Relaxed surfaces of PdTe (P63/mmc)

Miller indices refer to the conventional cell with roughly a = 4.2 Å, c = 5.7 Å. A slab's termination, or an adsorbate's site, needn't be the most stable one. Unless it was free, the lattice is the bulk crystal's, which may come from another functional.

A (10-10) slab (4 Pd and 4 Te atoms), relaxed in RPBE:
8
Lattice="4.2456 0 0 0 5.8042 0 0 0 20.408" pbc="T T F"
Te 0 4.353 7.294
Pd 2.123 2.928 8.46
Pd 2.123 5.778 8.46
Te 0 1.451 9.41
Te 2.123 4.353 10.998
Pd 0 0.026 11.948
Pd 0 2.876 11.948
Te 2.123 1.451 13.114

A (10-10) slab with H added as an adsorbate (1 H, 8 Pd and 8 Te atoms), relaxed in RPBE with the first 8 atoms held:
17
Lattice="4.2456 5.8042 0 -4.2456 5.8042 0 0 0 20.408" pbc="T T F"
Te 0 4.353 6.044
Te 0 10.157 6.044
Pd -2.123 2.928 7.21
Pd 2.123 2.928 7.21
Pd -2.123 5.778 7.21
Pd 2.123 5.778 7.21
Te 0 1.451 8.16
Te 0 7.255 8.16
Te -2.068 4.353 9.684
Te 2.068 4.353 9.684
Pd 0 2.827 10.663
Pd 0 5.88 10.663
Pd 0 8.739 10.809
Pd 0 11.576 10.809
H 0 10.157 11.798
Te -2.123 7.255 11.912
Te 2.123 7.255 11.912

A (10-10) slab with H added as an adsorbate (1 H, 8 Pd and 8 Te atoms), relaxed in RPBE with the first 8 atoms held:
17
Lattice="4.2456 5.8042 0 -4.2456 5.8042 0 0 0 20.408" pbc="T T F"
Te 0 4.353 6.044
Te 0 10.157 6.044
Pd -2.123 2.928 7.21
Pd 2.123 2.928 7.21
Pd -2.123 5.778 7.21
Pd 2.123 5.778 7.21
Te 0 1.451 8.16
Te 0 7.255 8.16
Te 2.123 4.333 9.706
Te -2.123 4.373 9.706
Pd -0.088 2.887 10.696
Pd 0.088 5.819 10.696
Pd 4.158 5.819 10.696
Pd 0.088 8.691 10.696
Te -2.123 7.255 11.837
Te 2.123 7.255 11.922
H -2.123 7.255 13.549

A (10-10) slab with S added as an adsorbate (8 Pd, 1 S and 8 Te atoms), relaxed in RPBE with the first 8 atoms held:
17
Lattice="4.2456 5.8042 0 -4.2456 5.8042 0 0 0 20.408" pbc="T T F"
Te 0 4.353 6.044
Te 0 10.157 6.044
Pd -2.123 2.928 7.21
Pd 2.123 2.928 7.21
Pd -2.123 5.778 7.21
Pd 2.123 5.778 7.21
Te 0 1.451 8.16
Te 0 7.255 8.16
Te 2.123 4.282 9.747
Te -2.123 4.426 9.746
Pd -0.081 2.869 10.694
Pd 0.081 5.839 10.695
Pd 4.165 5.839 10.695
Pd 0.081 8.673 10.694
Te -2.123 7.258 11.907
Te 2.123 7.257 11.925
S -2.123 7.296 14.188

A (10-10) slab with S added as an adsorbate (8 Pd, 1 S and 8 Te atoms), relaxed in RPBE with the first 8 atoms held:
17
Lattice="4.2456 5.8042 0 -4.2456 5.8042 0 0 0 20.408" pbc="T T F"
Te 0 4.353 6.044
Te 0 10.157 6.044
Pd -2.123 2.928 7.21
Pd 2.123 2.928 7.21
Pd -2.123 5.778 7.21
Pd 2.123 5.778 7.21
Te 0 1.451 8.16
Te 0 7.255 8.16
Te -2.064 4.351 9.651
Te 2.064 4.351 9.651
Pd 0 0.021 10.727
Pd 0 2.867 10.659
Pd 0 5.843 10.652
Pd 0 8.691 10.749
Te -2.123 7.251 11.88
Te 2.123 7.251 11.88
S 0 10.174 12.596
